Relaxed surfaces of CdV3Mg4F16 (Imm2)

Miller indices refer to the conventional cell with roughly a = 6.7 Å, b = 6.7 Å, c = 12.7 Å. A slab's termination, or an adsorbate's site, needn't be the most stable one. Unless it was free, the lattice is the bulk crystal's, which may come from another functional.

A (100) slab (4 Cd, 64 F, 16 Mg and 12 V atoms, net moment 12 μB), relaxed in r2SCAN+U:
96
Lattice="6.7397 0 0 0 12.6986 0 0 0 27.3397" pbc="T T F"
F 0 0.035 7.263
F 0 3.134 7.345
F 0 9.604 7.335
F 0 6.299 7.412
Mg 0 1.565 8.421
Mg 0 11.189 8.398
F 2.025 4.62 8.508
F 4.715 4.62 8.508
Mg 0 4.694 8.485
F 2.075 8.076 8.501
F 4.665 8.076 8.501
F 2.08 1.464 8.615
F 4.66 1.464 8.615
Cd 3.37 6.329 8.574
V 0 7.982 8.561
F 2.08 11.262 8.571
F 4.66 11.262 8.571
V 3.37 3.073 8.698
V 3.37 9.652 8.693
Mg 3.37 0.006 8.885
F 0 0.02 9.75
F 0 3.151 9.859
F 0 6.259 9.938
F 0 9.687 9.87
F 3.37 3.275 10.728
F 3.37 9.508 10.734
F 3.37 6.377 10.754
F 3.37 12.619 10.801
V 0 3.271 11.933
Mg 0 6.353 11.916
V 0 9.471 11.934
Cd 0 12.668 11.901
F 1.35 1.713 11.989
F 5.39 1.713 11.989
Mg 3.37 4.826 12.02
F 1.36 4.868 11.977
F 5.38 4.868 11.977
F 1.349 7.86 11.96
Mg 3.37 7.938 12.014
F 5.391 7.86 11.96
F 1.431 10.986 12.002
F 5.309 10.986 12.002
V 3.37 1.625 12.076
Mg 3.37 11.064 12.108
F 3.37 6.379 13.244
F 3.37 3.294 13.311
F 3.37 9.483 13.299
F 3.37 12.643 13.382
F 0 3.134 14.04
F 0 6.294 13.957
F 0 9.643 14.028
F 0 0.03 14.096
Mg 0 4.715 15.231
Mg 0 1.588 15.325
F 1.939 4.636 15.338
F 4.801 4.636 15.338
V 0 7.975 15.264
Mg 0 11.175 15.32
Mg 3.37 0.004 15.423
F 2.021 1.511 15.379
F 4.718 1.511 15.379
V 3.37 3.121 15.405
Cd 3.37 6.319 15.439
F 2.02 8.062 15.351
F 4.72 8.062 15.351
V 3.37 9.621 15.407
F 2.01 11.217 15.363
F 4.73 11.217 15.363
F 0 6.27 16.538
F 0 0.028 16.586
F 0 3.159 16.606
F 0 9.625 16.612
F 3.37 12.608 17.401
F 3.37 3.338 17.47
F 3.37 9.5 17.481
F 3.37 6.369 17.59
Mg 0 6.355 18.454
V 0 3.302 18.647
V 0 9.423 18.642
F 1.29 7.814 18.725
F 5.45 7.814 18.725
V 3.37 1.633 18.778
F 1.295 1.726 18.839
F 5.445 1.726 18.839
F 1.29 4.913 18.769
F 5.449 4.913 18.769
F 1.345 10.969 18.832
F 5.395 10.969 18.832
Cd 0 12.678 18.766
Mg 3.37 4.84 18.942
Mg 3.37 7.915 18.919
Mg 3.37 11.043 18.855
F 3.37 12.649 19.928
F 3.37 3.255 20.004
F 3.37 9.483 19.995
F 3.37 6.384 20.077

A (010) slab (4 Cd, 64 F, 16 Mg and 12 V atoms, net moment 12 μB), relaxed in r2SCAN+U:
96
Lattice="6.7514 0 0 0 12.6986 0 0 0 27.5126" pbc="T T F"
F 0 1.827 7.225
F 0 10.864 7.206
F 0 7.829 7.45
F 0 4.858 7.486
Cd 0 12.695 8.27
F 2.136 3.067 8.638
F 4.615 3.067 8.638
Mg 0 6.361 8.648
V 0 9.447 8.629
F 2.151 9.533 8.644
F 4.6 9.533 8.644
F 2.2 12.661 8.592
F 4.551 12.661 8.592
V 0 3.227 8.664
V 3.376 4.757 8.695
F 2.112 6.439 8.684
F 4.639 6.439 8.684
Mg 3.376 7.968 8.844
Mg 3.376 1.535 8.884
Mg 3.376 11.089 8.898
F 0 11.105 9.937
F 0 1.583 10.015
F 0 4.861 10.058
F 0 7.841 10.06
F 3.376 4.635 10.704
F 3.376 8.067 10.746
F 3.376 1.448 10.802
F 3.376 11.208 10.828
Mg 0 1.598 11.961
F 1.282 3.176 12.025
F 5.47 3.176 12.025
Mg 0 4.74 12.012
Mg 0 7.907 12.025
V 0 11.106 11.98
F 1.342 0.061 12.092
F 5.409 0.061 12.092
V 3.376 3.088 12.101
F 1.227 6.329 12.071
F 5.524 6.329 12.071
F 1.297 9.447 12.051
F 5.455 9.447 12.051
Mg 3.376 -0.001 12.19
Cd 3.376 6.354 12.169
V 3.376 9.58 12.164
F 3.376 1.508 13.471
F 3.376 4.605 13.482
F 3.376 11.191 13.485
F 3.376 8.063 13.57
F 0 1.713 13.943
F 0 4.841 14.028
F 0 7.857 14.042
F 0 10.954 14.03
Cd 0 0.005 15.344
V 0 3.231 15.349
Mg 0 6.348 15.323
F 2.034 6.41 15.421
F 4.718 6.41 15.421
V 0 9.437 15.411
F 2.149 12.678 15.441
F 4.603 12.678 15.441
Mg 3.376 1.558 15.488
F 2.079 3.098 15.462
F 4.672 3.098 15.462
V 3.376 4.757 15.533
F 2.094 9.526 15.488
F 4.658 9.526 15.488
Mg 3.376 11.09 15.5
Mg 3.376 7.947 15.552
F 0 4.858 16.685
F 0 7.797 16.711
F 0 1.718 16.766
F 0 10.984 16.808
F 3.376 1.491 17.452
F 3.376 7.932 17.498
F 3.376 11.21 17.455
F 3.376 4.756 17.576
Mg 0 4.74 18.615
Mg 0 7.884 18.628
Mg 0 1.619 18.669
F 1.264 0.089 18.828
F 5.488 0.089 18.828
V 3.376 9.576 18.848
V 0 11.106 18.817
Mg 3.376 0.011 18.864
V 3.376 3.097 18.884
F 1.225 3.184 18.868
F 5.527 3.184 18.868
F 1.175 6.312 18.92
F 5.576 6.312 18.92
F 1.24 9.417 18.874
F 5.512 9.417 18.874
Cd 3.376 6.346 19.243
F 3.376 11.207 20.026
F 3.376 1.48 20.063
F 3.376 4.514 20.306
F 3.376 8.176 20.287

A (101) slab (2 Cd, 32 F, 8 Mg and 6 V atoms, net moment 5.9 μB), relaxed in r2SCAN+U with the first 18 atoms held:
48
Lattice="6.7397 0 0 3.3699 7.1909 0 0 0 26.0757" pbc="T T F"
F 2.017 0.283 10.939
F 4.722 0.283 10.939
Mg 6.74 0.22 10.973
F 6.74 2.18 11.311
V 6.74 6.064 11.689
F 3.37 2.488 12.088
F 5.397 4.686 12.422
F 8.083 4.686 12.422
V 3.37 4.59 12.473
F 3.37 6.661 12.834
Cd 6.74 3.145 13.241
F 6.74 6.944 13.597
F 1.421 1.653 14.034
Mg 3.37 1.74 13.988
F 5.318 1.653 14.034
F 3.37 3.733 14.43
V 6.74 0.312 14.747
F 6.74 4.205 15.121
Cd 6.74 0.162 7.046
F 6.74 3.797 7.729
F 4.753 5.659 7.923
F 8.726 5.659 7.923
Mg 6.74 5.687 8.218
F 3.37 0.387 8.552
V 3.37 4.395 8.798
F 6.74 0.992 9.11
F 2.061 2.932 9.501
F 4.678 2.932 9.501
Mg 6.74 2.951 9.464
F 6.74 4.91 9.993
Mg 3.37 1.544 10.174
F 3.37 5.461 10.531
F 4.712 6.077 15.433
F 8.767 6.077 15.433
Mg 6.74 6.169 15.501
F 3.37 0.968 15.859
Mg 3.37 4.788 16.197
F 6.74 1.507 16.464
F 2.054 3.464 16.974
F 4.686 3.464 16.974
Mg 6.74 3.588 17.033
F 6.74 5.468 17.295
V 3.37 1.974 17.625
F 3.37 6.043 17.811
V 6.74 0.694 18.236
F 1.887 0.796 18.43
F 4.853 0.796 18.43
F 6.74 2.561 18.724

A (110) slab (3 Cd, 48 F, 12 Mg and 9 V atoms, net moment 9 μB), relaxed in r2SCAN+U with the first 32 atoms held:
72
Lattice="7.9414 0 0 -2.2115 7.6272 0 0 0 28.4276" pbc="T T F"
F 7.303 1.654 11.551
F 4.836 3.579 11.608
F 2.057 5.597 11.552
F -0.464 7.499 11.559
F 4.907 6.421 12.05
F 4.438 0.776 12.075
F 1.922 2.602 12.126
F -0.558 4.518 12.084
Mg 2.661 0.968 12.987
Mg 0.14 2.862 12.987
Mg 5.584 4.738 12.987
V 3.003 6.677 12.987
F 0.886 1.223 13.848
F 6.297 3.072 13.89
F 3.779 4.92 13.924
F 1.129 6.942 13.899
F 5.989 0.259 14.421
F 3.459 2.151 14.415
F 1.084 3.946 14.423
F -1.452 5.78 14.366
V 5.311 1.956 15.372
Mg 2.851 3.803 15.372
V 0.366 5.67 15.372
Cd -2.199 7.597 15.372
F 7.128 1.777 16.322
F 4.607 3.679 16.329
F 2.222 5.461 16.321
F -0.245 7.386 16.378
F 2.037 2.601 16.82
F -0.643 4.583 16.844
F 4.514 0.697 16.854
F 4.782 6.409 16.896
F -0.777 4.38 7.239
F 4.379 0.529 7.281
F 1.844 2.331 7.291
F 4.765 6.412 7.286
Mg 2.754 0.937 8.242
V 0.078 2.786 8.183
Mg 5.606 4.932 8.197
Mg 3.116 6.792 8.214
F 3.681 4.965 8.905
F 6.101 3.116 9.08
F 1.171 6.802 9.064
F 0.888 1.02 9.172
F 3.61 1.941 9.647
F 0.829 3.992 9.646
F 6.162 0.125 9.702
F -1.635 5.958 9.695
Mg 0 0.002 10.638
V 5.444 1.873 10.613
Cd 2.862 3.8 10.556
V 0.233 5.748 10.597
Mg 2.991 6.621 17.749
Mg 2.744 0.942 17.751
V 0.145 2.876 17.756
Mg 5.485 4.753 17.758
F 0.92 1.096 18.573
F 6.173 3.099 18.649
F 3.706 4.974 18.642
F 1.208 6.851 18.647
F 6.145 0.051 19.141
F 3.524 1.969 19.233
F -1.671 5.91 19.168
F 0.934 3.97 19.304
Mg 0.05 0.066 19.953
V 5.441 1.801 20.088
V 0.224 5.764 20.117
Cd 2.897 3.849 20.377
F 7.201 1.453 20.976
F -0.646 7.315 21.029
F 1.87 5.502 21.236
F 4.723 3.264 21.257
